Relaxed surfaces of SeBi2Ca4 (Fd-3m)

Miller indices refer to the conventional cell with roughly a = 13.1 Å. A slab's termination, or an adsorbate's site, needn't be the most stable one. Unless it was free, the lattice is the bulk crystal's, which may come from another functional.

A (110) slab (12 Bi, 24 Ca and 6 Se atoms), relaxed in r2SCAN with the first 14 atoms held:
42
Lattice="9.1584 0 0 0 12.9519 0 0 0 26.6134" pbc="T T F"
Ca 6.869 0.103 12.089
Ca 2.29 12.849 12.089
Bi 6.869 3.238 12.235
Bi 2.29 9.714 12.235
Ca 6.869 6.373 12.38
Ca 2.29 6.579 12.38
Se 2.29 1.619 14.524
Ca 4.725 3.341 14.524
Ca 9.013 3.341 14.524
Bi 0 6.476 14.524
Bi 4.579 6.476 14.524
Ca 0.145 9.611 14.524
Ca 4.434 9.611 14.524
Se 6.869 11.333 14.524
Bi 6.869 4.215 7.84
Bi 2.29 8.737 7.84
Ca 6.869 1.05 7.94
Ca 2.29 11.902 7.94
Ca 0 6.476 8.357
Ca 4.579 6.476 8.357
Bi 0 0 9.756
Bi 4.579 0 9.756
Se 2.29 4.943 9.847
Se 6.869 8.008 9.847
Ca 4.657 3.156 10.052
Ca 9.08 3.156 10.052
Ca 0.078 9.796 10.052
Ca 4.501 9.796 10.052
Ca 6.869 6.369 16.63
Ca 2.29 6.583 16.63
Bi 6.869 3.247 16.872
Bi 2.29 9.705 16.872
Ca 6.869 0.065 17.083
Ca 2.29 12.886 17.083
Se 2.29 4.592 18.588
Se 6.869 8.36 18.588
Ca 0.055 2.985 18.895
Ca 4.524 2.985 18.895
Ca 4.634 9.967 18.895
Ca 9.103 9.967 18.895
Bi 0 0 19.343
Bi 4.579 0 19.343

A (310) slab (24 Bi, 48 Ca and 12 Se atoms), relaxed in r2SCAN with the first 34 atoms held:
84
Lattice="12.9519 0 0 0 20.4787 0 0 0 27.4373" pbc="T T F"
Ca 9.817 6.274 11.606
Ca 9.611 16.513 11.606
Ca 3.135 6.014 11.736
Bi 0 6.144 11.671
Ca 3.341 16.253 11.736
Bi 6.476 16.383 11.671
Ca 12.849 9.15 12.565
Ca 6.579 19.39 12.565
Se 8.095 4.096 12.695
Bi 9.714 9.215 12.695
Se 11.333 14.335 12.695
Bi 9.714 19.455 12.695
Ca 6.579 9.28 12.825
Ca 12.849 19.52 12.825
Bi 0 2.048 13.719
Ca 3.135 2.178 13.654
Bi 6.476 12.287 13.719
Ca 3.341 12.417 13.654
Ca 9.817 1.918 13.784
Ca 9.611 12.157 13.784
Ca 0.103 5.055 14.612
Ca 6.373 15.294 14.612
Se 4.857 0 14.743
Bi 3.238 5.12 14.743
Se 1.619 10.239 14.743
Bi 3.238 15.359 14.743
Ca 6.373 5.185 14.873
Ca 0.103 15.424 14.873
Ca 9.611 8.322 15.701
Ca 9.817 18.561 15.701
Ca 3.341 8.061 15.832
Bi 6.476 8.191 15.767
Ca 3.135 18.301 15.832
Bi 0 18.431 15.767
Ca 4.646 2.331 7.806
Ca 8.921 4.357 7.976
Bi 5.876 4.989 8.107
Bi 9.509 7.281 8.466
Bi 10.363 17.207 8.593
Ca 12.497 7.388 8.916
Ca 7.309 17.569 8.904
Ca 6.481 7.903 9.057
Bi 6.459 0.074 9.323
Se 10.571 2.506 9.315
Ca 0.249 16.408 9.278
Bi 0.119 10.302 9.486
Se 6.731 10.815 9.489
Ca 9.747 20.315 9.63
Ca 9.668 10.095 9.676
Ca 3.344 10.604 9.738
Bi 2.869 13.737 10.092
Ca 3.521 20.252 10.292
Bi 3.103 2.766 10.536
Ca 6.364 3.104 10.674
Ca 12.897 3.145 10.793
Ca 6.042 13.28 10.773
Se 1.59 18.303 10.832
Ca 0.085 12.85 10.988
Se 4.433 8.377 11.142
Se 10.909 5.958 16.295
Ca 6.56 1.485 16.449
Ca 6.421 11.19 16.644
Se 8.066 16.511 16.605
Ca 12.518 1.055 16.664
Ca 12.84 11.231 16.763
Bi 9.579 11.569 16.902
Ca 9.997 14.562 17.146
Bi 9.345 0.599 17.346
Ca 9.82 3.731 17.699
Ca 3.192 4.24 17.762
Ca 3.271 14.499 17.807
Se 0.255 3.52 17.948
Bi 6.595 4.033 17.951
Se 4.095 11.829 18.122
Bi 12.934 14.261 18.114
Ca 6.724 18.405 18.159
Ca 0.005 6.432 18.38
Ca 6.021 6.947 18.521
Ca 0.833 17.245 18.533
Bi 3.887 17.607 18.844
Bi 3.033 7.055 18.972
Bi 12.352 9.346 19.331
Ca 2.445 9.978 19.461
Ca 11.122 12.004 19.631
